Relaxed structures: P63/mmc Ru(0001) on P63/mmc MoTe2(0001)

7 cells of Ru(0001) on 4 of MoTe2(0001), with [1-540] along [11-20]; the film is strained by −0.7% and −0.7% in the plane and +0.5% along its normal. The learned potential PET-MAD placed the film on the substrate, for up to three pairs of terminations. DFT then relaxed up to 6 Å on each side of the interface, with the rest of the substrate held and the rest of the film rigid, and the same atoms of each slab alone.

The strained slab of P63/mmc Ru(0001) alone (Ru42), relaxed in r2SCAN+rVV10:
42
Lattice="7.0916 0 0 -3.5458 6.1415 0 0 0 24" pbc="T T F"
Ru 5.616 0.281 6.726
Ru 1.057 1.159 6.726
Ru 3.589 2.036 6.726
Ru -0.969 2.913 6.726
Ru 1.563 3.791 6.726
Ru 4.096 4.668 6.726
Ru -0.463 5.545 6.726
Ru 4.097 0.576 8.775
Ru -0.462 1.453 8.775
Ru 2.071 2.331 8.775
Ru 4.603 3.208 8.775
Ru 0.045 4.085 8.775
Ru 2.577 4.963 8.775
Ru -1.982 5.84 8.775
Ru 5.615 0.285 10.907
Ru 1.056 1.163 10.907
Ru 3.589 2.04 10.907
Ru -0.97 2.917 10.907
Ru 1.563 3.795 10.907
Ru 4.095 4.672 10.907
Ru -0.464 5.55 10.907
Ru 4.095 0.577 13.062
Ru -0.465 1.455 13.062
Ru 2.068 2.332 13.062
Ru 4.601 3.209 13.062
Ru 0.042 4.087 13.062
Ru 2.575 4.964 13.062
Ru -1.984 5.842 13.062
Ru 5.614 0.286 15.219
Ru 1.055 1.164 15.219
Ru 3.588 2.041 15.219
Ru -0.971 2.918 15.219
Ru 1.562 3.796 15.219
Ru 4.094 4.673 15.219
Ru -0.464 5.551 15.219
Ru 4.096 0.578 17.279
Ru -0.463 1.456 17.279
Ru 2.07 2.333 17.279
Ru 4.603 3.21 17.279
Ru 0.044 4.088 17.279
Ru 2.577 4.965 17.279
Ru -1.982 5.842 17.279
